Relaxed surfaces of Cr3Ir2Au2 (I4/mmm)

Miller indices refer to the conventional cell with roughly a = 2.7 Å, c = 26.6 Å. A slab's termination, or an adsorbate's site, needn't be the most stable one. Unless it was free, the lattice is the bulk crystal's, which may come from another functional.

A (001) slab (4 Au, 6 Cr and 4 Ir atoms), relaxed in RPBE:
14
Lattice="3.9348 0 0 0 3.9374 0 0 0 25.6531" pbc="T T F"
Au 0 0 7.183
Au 1.967 1.969 7.183
Cr 1.967 0 9.193
Cr 0 1.969 9.193
Ir 0 0 11.014
Ir 1.967 1.969 11.014
Cr 1.967 0 12.827
Cr 0 1.969 12.827
Ir 0 0 14.639
Ir 1.967 1.969 14.639
Cr 1.967 0 16.46
Cr 0 1.969 16.46
Au 0 0 18.47
Au 1.967 1.969 18.47

A (001) slab with CO added as an adsorbate (16 Au, 1 C, 24 Cr, 16 Ir and 1 O atoms), relaxed in RPBE with the first 32 atoms held:
58
Lattice="0 7.8749 0 -7.8696 -3.9374 0 0 0 25.6531" pbc="T T F"
Au -5.902 -1.969 5.933
Au -3.935 0 5.933
Au 0 0 5.933
Au -5.902 1.969 5.933
Au -1.967 1.969 5.933
Au -3.935 3.937 5.933
Au 0 3.937 5.933
Au -1.967 5.906 5.933
Cr -3.935 -1.969 7.943
Cr -5.902 0 7.943
Cr -1.967 0 7.943
Cr -3.935 1.969 7.943
Cr 0 1.969 7.943
Cr -5.902 3.937 7.943
Cr -1.967 3.937 7.943
Cr 0 5.906 7.943
Ir -5.902 -1.969 9.764
Ir -3.935 0 9.764
Ir 0 0 9.764
Ir -5.902 1.969 9.764
Ir -1.967 1.969 9.764
Ir -3.935 3.937 9.764
Ir 0 3.937 9.764
Ir -1.967 5.906 9.764
Cr -3.935 -1.969 11.577
Cr -5.902 0 11.577
Cr -1.967 0 11.577
Cr -3.935 1.969 11.577
Cr 0 1.969 11.577
Cr -5.902 3.937 11.577
Cr -1.967 3.937 11.577
Cr 0 5.906 11.577
Ir -5.9 -1.967 13.386
Ir -7.865 0 13.389
Ir -3.935 0 13.354
Ir -0.005 0 13.389
Ir -5.9 1.967 13.386
Ir -1.97 1.967 13.386
Ir -3.935 3.937 13.393
Ir -1.97 5.908 13.386
Cr -3.935 -1.914 15.219
Cr -5.843 0 15.221
Cr -2.026 0 15.221
Cr -3.935 1.914 15.219
Cr 0 1.969 15.196
Cr -5.898 3.937 15.194
Cr -1.972 3.937 15.193
Cr 0 5.906 15.196
Au -5.914 -1.985 17.19
Au -7.855 0 17.203
Au -0.015 0 17.202
Au -5.914 1.985 17.191
Au -1.957 1.985 17.19
Au -3.935 3.938 17.188
Au -1.957 5.89 17.189
Au -3.936 0.001 17.461
C -3.917 -0.021 19.513
O -3.88 -0.059 20.662

A (001) slab (16 Au, 24 Cr and 16 Ir atoms), relaxed in RPBE with the first 32 atoms held:
56
Lattice="0 7.8749 0 -7.8696 -3.9374 0 0 0 25.6531" pbc="T T F"
Au -5.902 -1.969 5.933
Au -3.935 0 5.933
Au 0 0 5.933
Au -5.902 1.969 5.933
Au -1.967 1.969 5.933
Au -3.935 3.937 5.933
Au 0 3.937 5.933
Au -1.967 5.906 5.933
Cr -3.935 -1.969 7.943
Cr -5.902 0 7.943
Cr -1.967 0 7.943
Cr -3.935 1.969 7.943
Cr 0 1.969 7.943
Cr -5.902 3.937 7.943
Cr -1.967 3.937 7.943
Cr 0 5.906 7.943
Ir -5.902 -1.969 9.764
Ir -3.935 0 9.764
Ir 0 0 9.764
Ir -5.902 1.969 9.764
Ir -1.967 1.969 9.764
Ir -3.935 3.937 9.764
Ir 0 3.937 9.764
Ir -1.967 5.906 9.764
Cr -3.935 -1.969 11.577
Cr -5.902 0 11.577
Cr -1.967 0 11.577
Cr -3.935 1.969 11.577
Cr 0 1.969 11.577
Cr -5.902 3.937 11.577
Cr -1.967 3.937 11.577
Cr 0 5.906 11.577
Ir -7.869 -3.937 13.388
Ir -5.902 -1.969 13.388
Ir -3.935 0 13.387
Ir -5.902 1.969 13.388
Ir -1.967 1.969 13.388
Ir -3.935 3.938 13.389
Ir -0.001 3.937 13.388
Ir -1.967 5.906 13.388
Cr -3.935 -1.967 15.213
Cr -5.902 0 15.213
Cr -1.967 0 15.213
Cr -3.935 1.967 15.213
Cr 0 1.969 15.212
Cr -5.902 3.937 15.213
Cr -1.968 3.937 15.213
Cr 0 5.906 15.212
Au -5.903 -1.969 17.224
Au -3.935 0.001 17.227
Au 0.001 0 17.223
Au -5.903 1.969 17.224
Au -1.967 1.969 17.224
Au -3.935 3.938 17.223
Au -0.001 3.938 17.223
Au -1.967 5.906 17.224
